Relaxed crystal structures

LiCuI2 (I-42d), relaxed in r2SCAN:
{"group": "I-42d", "cell": {"a": 6.237, "c": 12.305}, "sites": [["Li", "4a", 0, 0, 0], ["Cu", "4b", 0, 0, 0.5], ["I", "8d", 0.2691, 0.25, 0.125]]}

LiCuBr2 (I-42d), relaxed in r2SCAN:
{"group": "I-42d", "cell": {"a": 5.734, "c": 11.541}, "sites": [["Li", "4a", 0, 0, 0], ["Cu", "4b", 0, 0, 0.5], ["Br", "8d", 0.2598, 0.25, 0.125]]}

CsLiBr2 (I-42d), relaxed in r2SCAN:
{"group": "I-42d", "cell": {"a": 7.947, "c": 8.71}, "sites": [["Cs", "4a", 0, 0, 0], ["Li", "4b", 0, 0, 0.5], ["Br", "8d", 0.3557, 0.25, 0.125]]}

LiInBr2 (I-42d), relaxed in r2SCAN:
{"group": "I-42d", "cell": {"a": 7.559, "c": 8.309}, "sites": [["In", "4a", 0, 0, 0], ["Li", "4b", 0, 0, 0.5], ["Br", "8d", 0.3242, 0.25, 0.125]]}

LiCuI2 (I-42d), relaxed in PBEsol:
{"group": "I-42d", "cell": {"a": 6.164, "c": 12.122}, "sites": [["Li", "4a", 0, 0, 0], ["Cu", "4b", 0, 0, 0.5], ["I", "8d", 0.2707, 0.25, 0.125]]}
